Relaxed structures from a DFT study of Pt on Si's site at the Frank partial of interstitial type in Si (Fd-3m)

They can include metastable forms and reference structures, such as a clean host or a free molecule. Learned potentials proposed many of the starting structures, and made any amorphous part.

The defect in the dipole's cell (PtSi623), relaxed in r2SCAN:
624
Lattice="20.0514 -20.3168 -0.0005 20.2121 20.3168 -0.0013 0 0 15.3992" pbc="T T T"
Si 23.077 -12.943 0.003
Si 25.357 -12.388 0.032
Si 18.647 -9.76 0.011
Si 14.132 -6.78 0.032
Si 25.551 6.785 0.034
Si 18.796 9.019 0.04
Si 21.042 9.772 0.016
Si 14.341 12.403 0.023
Si 25.373 -10.046 0.087
Si 27.66 -9.517 0.121
Si 20.897 -9.012 0.073
Si 27.657 -7.135 0.132
Si 20.922 -6.662 0.096
Si 29.921 -6.552 0.139
Si 23.202 -5.973 0.115
Si 16.367 -5.91 0.064
Si 23.244 -3.597 0.15
Si 16.384 -3.531 0.117
Si 11.801 -2.818 0.112
Si 18.661 -2.747 0.137
Si 21.031 2.745 0.131
Si 27.89 2.824 0.116
Si 23.308 3.528 0.117
Si 16.45 3.597 0.145
Si 23.319 5.909 0.064
Si 16.493 5.975 0.104
Si 9.778 6.562 0.141
Si 18.77 6.667 0.081
Si 12.043 7.142 0.126
Si 12.048 9.526 0.116
Si 14.329 10.058 0.066
Si 29.938 -4.155 0.18
Si 25.53 -2.886 0.174
Si 18.709 -0.375 0.197
Si 20.983 0.372 0.197
Si 14.166 2.883 0.171
Si 9.757 4.164 0.182
Si 25.518 -0.464 0.282
Si 14.178 0.457 0.281
Si 11.915 -0.301 0.423
Si 27.777 0.306 0.424
Si 8.299 -1.339 1.47
Si 31.389 1.35 1.467
Si 6.012 -1.133 1.596
Si 33.738 -1.113 1.648
Si 33.677 1.148 1.589
Si 19.75 -19.135 1.748
Si 35.849 -1.94 1.733
Si 5.953 1.129 1.654
Si 3.844 1.963 1.739
Si 37.813 1.984 1.724
Si 22.089 18.355 1.729
Si 19.944 19.169 1.747
Si 17.557 -15.993 1.826
Si 19.752 -15.199 1.848
Si 6.385 -4.766 1.835
Si 8.504 -3.636 1.833
Si 31.183 3.646 1.831
Si 33.3 4.779 1.829
Si 19.937 15.22 1.85
Si 22.131 16.013 1.832
Si 24.115 -16.054 1.876
Si 13.068 -13.213 1.854
Si 19.748 -12.87 1.888
Si 15.251 -12.237 1.871
Si 21.983 -12.14 1.933
Si 15.256 -9.881 1.903
Si 10.77 -9.579 1.857
Si 17.487 -9.026 1.944
Si 10.846 -7.199 1.876
Si 33.333 -4.728 1.896
Si 35.628 -4.241 1.866
Si 6.361 4.744 1.905
Si 28.823 7.206 1.873
Si 22.19 9.03 1.943
Si 28.859 9.586 1.869
Si 24.417 9.889 1.917
Si 17.706 12.157 1.919
Si 24.428 12.247 1.881
Si 19.939 12.888 1.894
Si 26.611 13.224 1.858
Si 13.256 13.262 1.946
Si 26.441 -13.247 1.956
Si 28.743 -10.437 2.047
Si 21.993 -9.807 2.009
Si 24.276 -9.183 2.015
Si 31.005 -7.489 2.047
Si 24.305 -6.82 2.039
Si 17.515 -6.669 1.989
Si 12.971 -6.036 1.958
Si 19.778 -5.893 2.024
Si 12.965 -3.601 2.029
Si 24.461 2.744 2.049
Si 26.72 3.605 2.03
Si 19.911 5.889 2.008
Si 26.706 6.042 1.962
Si 22.171 6.667 1.986
Si 15.388 6.825 2.025
Si 15.414 9.19 1.991
Si 17.686 9.82 1.963
Si 10.958 10.447 2.041
Si 26.587 -6.201 2.059
Si 26.623 -3.794 2.09
Si 19.811 -3.529 2.06
Si 28.901 -3.148 2.139
Si 15.231 -2.759 2.055
Si 22.098 -2.794 2.077
Si 22.122 -0.417 2.13
Si 17.57 0.41 2.131
Si 17.593 2.789 2.073
Si 10.792 3.154 2.14
Si 19.879 3.524 2.052
Si 13.072 3.795 2.086
Si 13.109 6.204 2.053
Si 8.694 7.5 2.051
Si 15.306 -0.358 2.182
Si 24.387 0.348 2.179
Si 28.813 -0.709 2.424
Si 10.879 0.715 2.425
Si 8.827 -0.07 3.333
Si 30.864 0.079 3.329
Si 5.034 -1.922 3.543
Si 34.652 1.938 3.537
Si 32.539 -1.584 3.569
Si 2.88 -1.149 3.645
Si 36.809 1.177 3.64
Si 7.156 1.598 3.573
Si 20.758 -18.323 3.68
Si 36.846 -1.137 3.658
Si 2.842 1.166 3.663
Si 34.501 4.227 3.746
Si 18.932 18.362 3.675
Si 20.824 -15.975 3.78
Si 23.045 -15.251 3.805
Si 16.457 -15.23 3.754
Si 16.412 -12.91 3.795
Si 18.626 -12.101 3.81
Si 11.895 -10.243 3.779
Si 14.03 -9.172 3.787
Si 9.702 -6.544 3.794
Si 5.181 -4.212 3.751
Si 9.725 -4.153 3.782
Si 32.25 -3.87 3.818
Si 7.446 3.883 3.824
Si 29.956 4.159 3.778
Si 29.968 6.549 3.789
Si 32.095 7.71 3.775
Si 25.571 9.178 3.846
Si 27.73 10.247 3.805
Si 21.049 12.114 3.823
Si 27.779 12.612 3.788
Si 23.262 12.922 3.803
Si 16.617 12.963 3.841
Si 23.226 15.245 3.762
Si 16.646 15.277 3.795
Si 18.862 16.018 3.771
Si 23.072 -12.937 3.858
Si 25.356 -12.385 3.883
Si 25.371 -10.043 3.934
Si 18.611 -9.768 3.892
Si 20.87 -9.02 3.95
Si 14.119 -6.784 3.88
Si 16.369 -5.944 3.931
Si 23.32 5.908 3.914
Si 18.771 6.668 3.93
Si 25.553 6.784 3.886
Si 18.798 9.02 3.89
Si 21.044 9.772 3.865
Si 14.326 10.058 3.912
Si 14.339 12.402 3.872
Si 27.659 -9.516 3.968
Si 27.659 -7.134 3.978
Si 20.915 -6.672 3.951
Si 29.922 -6.552 3.987
Si 23.196 -5.978 3.968
Si 29.939 -4.155 4.029
Si 16.385 -3.552 3.979
Si 23.241 -3.602 4
Si 25.527 -2.889 4.024
Si 11.798 -2.818 3.965
Si 18.66 -2.761 3.993
Si 20.981 0.368 4.047
Si 21.03 2.742 3.981
Si 27.887 2.822 3.965
Si 14.165 2.888 4.021
Si 23.307 3.527 3.967
Si 16.45 3.599 3.994
Si 9.758 4.164 4.03
Si 16.493 5.976 3.953
Si 9.778 6.562 3.989
Si 12.043 7.142 3.974
Si 12.043 9.526 3.959
Si 25.516 -0.467 4.132
Si 18.708 -0.384 4.05
Si 14.175 0.464 4.131
Si 11.914 -0.3 4.274
Si 27.775 0.304 4.274
Si 8.3 -1.339 5.32
Si 31.388 1.347 5.316
Si 6.012 -1.133 5.445
Si 33.676 1.15 5.441
Si 33.738 -1.112 5.5
Si 5.955 1.129 5.503
Si 19.749 -19.136 5.597
Si 35.848 -1.939 5.584
Si 3.847 1.963 5.588
Si 37.814 1.99 5.575
Si 22.089 18.356 5.579
Si 19.943 19.168 5.595
Si 24.118 -16.054 5.723
Si 17.556 -15.983 5.677
Si 19.741 -15.169 5.713
Si 19.737 -12.82 5.748
Si 15.216 -12.249 5.709
Si 15.135 -9.899 5.699
Si 10.791 -9.58 5.727
Si 10.848 -7.201 5.73
Si 6.384 -4.766 5.685
Si 33.334 -4.728 5.746
Si 35.628 -4.24 5.716
Si 8.503 -3.635 5.684
Si 31.176 3.641 5.681
Si 33.291 4.772 5.678
Si 33.258 7.093 5.697
Si 28.827 7.207 5.728
Si 28.872 9.587 5.731
Si 24.427 12.247 5.732
Si 19.939 12.888 5.744
Si 26.61 13.224 5.71
Si 19.937 15.22 5.7
Si 22.131 16.013 5.681
Si 26.444 -13.247 5.804
Si 21.984 -12.123 5.788
Si 17.331 -9.146 5.811
Si 12.971 -6.04 5.813
Si 6.363 4.744 5.753
Si 26.708 6.042 5.815
Si 22.172 6.668 5.836
Si 22.19 9.03 5.794
Si 15.411 9.19 5.838
Si 17.685 9.82 5.811
Si 24.416 9.888 5.769
Si 17.706 12.156 5.768
Si 13.256 13.263 5.796
Si 28.749 -10.437 5.891
Si 21.993 -9.793 5.885
Si 24.283 -9.178 5.865
Si 31.005 -7.488 5.896
Si 24.315 -6.816 5.887
Si 17.514 -6.743 5.868
Si 26.594 -6.199 5.906
Si 19.776 -5.932 5.891
Si 26.627 -3.791 5.938
Si 12.965 -3.603 5.88
Si 19.808 -3.557 5.915
Si 15.227 -2.75 5.9
Si 22.095 -2.803 5.929
Si 24.461 2.743 5.899
Si 17.593 2.791 5.921
Si 19.879 3.525 5.901
Si 26.72 3.605 5.881
Si 13.071 3.797 5.936
Si 19.911 5.89 5.858
Si 13.108 6.206 5.902
Si 15.388 6.826 5.875
Si 8.697 7.5 5.9
Si 10.962 10.448 5.887
Si 28.905 -3.146 5.988
Si 15.304 -0.352 6.028
Si 22.119 -0.424 5.979
Si 24.385 0.346 6.029
Si 17.569 0.413 5.979
Si 10.792 3.155 5.989
Si 28.814 -0.707 6.274
Si 10.878 0.716 6.275
Si 8.826 -0.069 7.183
Si 30.865 0.08 7.181
Si 5.034 -1.921 7.392
Si 32.539 -1.584 7.42
Si 7.156 1.599 7.423
Si 34.654 1.947 7.385
Si 20.758 -18.323 7.524
Si 2.88 -1.149 7.494
Si 36.846 -1.133 7.507
Si 2.844 1.167 7.512
Si 36.809 1.182 7.49
Si 18.931 18.363 7.524
Si 20.829 -15.976 7.62
Si 16.459 -15.212 7.601
Si 16.411 -12.882 7.628
Si 18.576 -11.962 7.641
Pt 18.755 -9.64 7.589
Si 9.702 -6.544 7.646
Si 5.18 -4.212 7.601
Si 9.725 -4.153 7.632
Si 29.958 4.163 7.631
Si 34.503 4.238 7.593
Si 29.974 6.553 7.644
Si 32.106 7.714 7.634
Si 27.779 12.612 7.639
Si 23.225 15.245 7.612
Si 16.646 15.277 7.644
Si 18.861 16.019 7.62
Si 23.05 -15.251 7.651
Si 23.081 -12.938 7.702
Si 25.363 -12.386 7.731
Si 11.932 -10.239 7.657
Si 14.09 -9.176 7.682
Si 14.126 -6.784 7.734
Si 32.252 -3.869 7.668
Si 7.446 3.884 7.673
Si 25.554 6.785 7.737
Si 18.796 9.02 7.739
Si 25.571 9.178 7.698
Si 21.043 9.772 7.715
Si 27.73 10.247 7.659
Si 21.049 12.113 7.673
Si 14.339 12.402 7.722
Si 23.261 12.923 7.653
Si 16.617 12.963 7.69
Si 25.391 -10.043 7.779
Si 27.673 -9.516 7.813
Si 27.662 -7.133 7.829
Si 20.962 -6.666 7.81
Si 29.924 -6.55 7.837
Si 23.228 -5.958 7.817
Si 16.365 -5.918 7.761
Si 16.383 -3.535 7.817
Si 11.798 -2.818 7.816
Si 18.66 -2.752 7.836
Si 21.031 2.744 7.83
Si 27.89 2.826 7.816
Si 23.308 3.528 7.817
Si 16.45 3.599 7.843
Si 23.321 5.909 7.765
Si 16.493 5.977 7.803
Si 9.779 6.563 7.839
Si 18.77 6.668 7.78
Si 12.043 7.143 7.824
Si 12.042 9.527 7.809
Si 14.325 10.058 7.761
Si 20.992 -9.016 7.919
Si 29.94 -4.153 7.879
Si 23.258 -3.586 7.85
Si 25.54 -2.877 7.873
Si 18.709 -0.378 7.896
Si 20.983 0.371 7.896
Si 14.164 2.888 7.87
Si 9.759 4.165 7.88
Si 25.522 -0.458 7.982
Si 14.175 0.464 7.98
Si 11.914 -0.3 8.124
Si 27.78 0.311 8.124
Si 8.3 -1.338 9.17
Si 31.392 1.353 9.166
Si 6.012 -1.132 9.295
Si 33.74 -1.109 9.348
Si 33.679 1.154 9.289
Si 19.748 -19.133 9.443
Si 35.849 -1.939 9.432
Si 5.955 1.129 9.353
Si 3.847 1.964 9.437
Si 37.816 2.001 9.421
Si 22.088 18.357 9.428
Si 19.942 19.17 9.444
Si 17.561 -15.969 9.52
Si 19.744 -15.142 9.526
Si 17.58 -9.063 9.539
Si 6.383 -4.765 9.535
Si 8.502 -3.635 9.534
Si 31.184 3.648 9.531
Si 33.301 4.782 9.53
Si 19.936 15.22 9.549
Si 22.13 16.015 9.53
Si 24.119 -16.054 9.572
Si 13.071 -13.21 9.554
Si 19.736 -12.783 9.552
Si 15.253 -12.233 9.568
Si 21.997 -12.123 9.627
Si 15.313 -9.879 9.568
Si 10.794 -9.579 9.581
Si 10.85 -7.2 9.58
Si 33.334 -4.727 9.596
Si 35.628 -4.24 9.566
Si 6.364 4.744 9.602
Si 28.829 7.208 9.58
Si 22.189 9.031 9.643
Si 28.874 9.587 9.583
Si 24.416 9.889 9.619
Si 17.705 12.157 9.618
Si 24.427 12.247 9.582
Si 19.938 12.888 9.594
Si 26.609 13.225 9.56
Si 13.256 13.263 9.647
Si 26.447 -13.247 9.654
Si 28.75 -10.437 9.745
Si 24.383 -9.172 9.743
Si 31.005 -7.488 9.747
Si 24.331 -6.809 9.74
Si 17.554 -6.684 9.653
Si 12.973 -6.039 9.661
Si 19.803 -5.881 9.715
Si 12.966 -3.602 9.73
Si 15.228 -2.749 9.747
Si 24.463 2.747 9.75
Si 26.722 3.607 9.732
Si 19.911 5.89 9.708
Si 26.709 6.044 9.666
Si 22.171 6.668 9.686
Si 15.387 6.826 9.725
Si 15.41 9.19 9.688
Si 17.684 9.82 9.661
Si 10.963 10.448 9.739
Si 22.142 -9.797 9.755
Si 26.605 -6.19 9.76
Si 26.634 -3.784 9.789
Si 19.82 -3.52 9.758
Si 28.91 -3.14 9.839
Si 22.107 -2.787 9.775
Si 22.126 -0.412 9.829
Si 17.569 0.413 9.827
Si 17.593 2.792 9.77
Si 10.792 3.156 9.84
Si 19.879 3.525 9.751
Si 13.071 3.797 9.786
Si 13.108 6.206 9.752
Si 8.699 7.5 9.751
Si 15.304 -0.351 9.878
Si 24.391 0.352 9.879
Si 28.818 -0.703 10.124
Si 10.878 0.716 10.125
Si 8.826 -0.068 11.033
Si 30.868 0.085 11.03
Si 5.032 -1.919 11.241
Si 34.655 1.945 11.237
Si 32.54 -1.581 11.268
Si 2.878 -1.146 11.344
Si 36.812 1.183 11.335
Si 7.155 1.599 11.273
Si 20.756 -18.313 11.366
Si 36.848 -1.132 11.354
Si 2.84 1.17 11.36
Si 34.509 4.234 11.444
Si 18.932 18.363 11.373
Si 20.823 -15.962 11.453
Si 23.049 -15.254 11.5
Si 16.464 -15.219 11.456
Si 16.429 -12.897 11.49
Si 23.08 -12.943 11.548
Si 18.644 -12.088 11.515
Si 11.964 -10.237 11.492
Si 18.675 -9.751 11.525
Si 14.14 -9.173 11.513
Si 9.703 -6.543 11.495
Si 5.179 -4.21 11.45
Si 9.725 -4.152 11.482
Si 32.253 -3.867 11.518
Si 7.446 3.884 11.524
Si 29.962 4.164 11.48
Si 29.98 6.554 11.492
Si 32.115 7.716 11.482
Si 25.571 9.179 11.547
Si 27.73 10.248 11.508
Si 21.048 12.114 11.522
Si 27.779 12.613 11.489
Si 23.259 12.923 11.502
Si 16.617 12.963 11.54
Si 23.224 15.246 11.461
Si 16.646 15.277 11.494
Si 18.862 16.019 11.47
Si 25.364 -12.387 11.581
Si 20.926 -9.006 11.619
Si 14.141 -6.785 11.574
Si 20.934 -6.657 11.644
Si 16.382 -5.932 11.599
Si 23.32 5.91 11.615
Si 18.77 6.668 11.629
Si 25.553 6.786 11.587
Si 18.794 9.02 11.588
Si 21.04 9.772 11.564
Si 14.325 10.058 11.613
Si 14.339 12.402 11.572
Si 25.428 -10.046 11.658
Si 27.699 -9.517 11.684
Si 27.666 -7.133 11.682
Si 29.927 -6.548 11.689
Si 23.213 -5.968 11.664
Si 29.942 -4.151 11.729
Si 23.25 -3.593 11.699
Si 16.392 -3.541 11.655
Si 25.535 -2.882 11.723
Si 11.799 -2.817 11.665
Si 18.664 -2.745 11.683
Si 18.709 -0.372 11.746
Si 20.984 0.374 11.746
Si 21.031 2.746 11.68
Si 27.891 2.825 11.666
Si 14.164 2.889 11.72
Si 23.308 3.529 11.667
Si 16.45 3.599 11.693
Si 9.758 4.165 11.731
Si 16.492 5.976 11.652
Si 9.779 6.562 11.69
Si 12.043 7.143 11.676
Si 12.043 9.526 11.661
Si 25.52 -0.461 11.832
Si 14.175 0.465 11.83
Si 11.914 -0.299 11.974
Si 27.779 0.308 11.974
Si 8.3 -1.337 13.019
Si 31.392 1.353 13.017
Si 6.012 -1.133 13.145
Si 33.679 1.151 13.14
Si 33.739 -1.111 13.198
Si 5.953 1.129 13.203
Si 19.751 -19.131 13.288
Si 35.85 -1.938 13.28
Si 3.844 1.961 13.288
Si 37.813 1.988 13.274
Si 22.089 18.356 13.278
Si 19.945 19.172 13.291
Si 24.116 -16.056 13.423
Si 17.56 -15.987 13.375
Si 19.754 -15.193 13.397
Si 13.076 -13.208 13.403
Si 19.754 -12.863 13.438
Si 15.261 -12.233 13.42
Si 15.278 -9.877 13.446
Si 10.813 -9.578 13.419
Si 10.856 -7.199 13.425
Si 6.383 -4.765 13.383
Si 33.335 -4.727 13.446
Si 35.629 -4.239 13.415
Si 8.502 -3.634 13.383
Si 31.186 3.649 13.381
Si 33.304 4.783 13.379
Si 28.831 7.209 13.427
Si 28.885 9.589 13.425
Si 24.425 12.247 13.431
Si 19.939 12.888 13.444
Si 26.608 13.226 13.408
Si 19.937 15.221 13.399
Si 22.13 16.014 13.38
Si 26.444 -13.249 13.505
Si 21.99 -12.139 13.477
Si 22.019 -9.805 13.547
Si 17.508 -9.021 13.471
Si 17.525 -6.664 13.533
Si 12.981 -6.042 13.506
Si 6.362 4.743 13.453
Si 26.711 6.045 13.514
Si 22.17 6.668 13.535
Si 22.185 9.031 13.491
Si 15.411 9.189 13.539
Si 17.684 9.82 13.511
Si 24.41 9.889 13.466
Si 17.706 12.157 13.468
Si 13.257 13.264 13.497
Si 28.762 -10.439 13.608
Si 24.297 -9.179 13.561
Si 31.007 -7.488 13.599
Si 24.314 -6.816 13.588
Si 26.594 -6.198 13.608
Si 19.787 -5.886 13.568
Si 26.627 -3.79 13.639
Si 12.969 -3.605 13.576
Si 19.815 -3.523 13.607
Si 15.233 -2.756 13.592
Si 22.102 -2.79 13.625
Si 24.463 2.747 13.599
Si 17.592 2.792 13.621
Si 19.879 3.525 13.601
Si 26.722 3.607 13.58
Si 13.071 3.795 13.637
Si 19.91 5.89 13.557
Si 13.109 6.205 13.603
Si 15.388 6.825 13.575
Si 8.697 7.498 13.602
Si 10.972 10.447 13.597
Si 28.905 -3.145 13.689
Si 15.306 -0.355 13.724
Si 22.124 -0.413 13.679
Si 17.57 0.414 13.678
Si 24.39 0.351 13.729
Si 10.791 3.155 13.69
Si 28.815 -0.706 13.974
Si 10.878 0.716 13.975
Si 8.826 -0.069 14.883
Si 30.866 0.082 14.879
Si 5.035 -1.923 15.092
Si 32.539 -1.584 15.117
Si 7.154 1.598 15.123
Si 34.654 1.942 15.087
Si 20.76 -18.335 15.223
Si 2.882 -1.153 15.194
Si 36.846 -1.138 15.206
Si 2.846 1.161 15.212
Si 36.809 1.175 15.188
Si 18.934 18.366 15.223
Si 20.831 -15.994 15.318
Si 16.463 -15.226 15.306
Si 16.425 -12.905 15.344
Si 11.947 -10.238 15.349
Si 9.704 -6.542 15.34
Si 5.181 -4.213 15.3
Si 9.726 -4.152 15.329
Si 29.961 4.162 15.329
Si 34.507 4.231 15.295
Si 29.978 6.553 15.341
Si 32.113 7.715 15.33
Si 27.724 10.248 15.345
Si 27.779 12.614 15.335
Si 23.225 15.245 15.311
Si 16.648 15.279 15.344
Si 18.863 16.022 15.32
Si 23.047 -15.256 15.352
Si 18.638 -12.097 15.366
Si 14.113 -9.171 15.375
Si 32.25 -3.869 15.367
Si 7.444 3.883 15.375
Si 25.567 9.178 15.389
Si 21.048 12.113 15.372
Si 23.26 12.923 15.353
Si 16.618 12.964 15.39
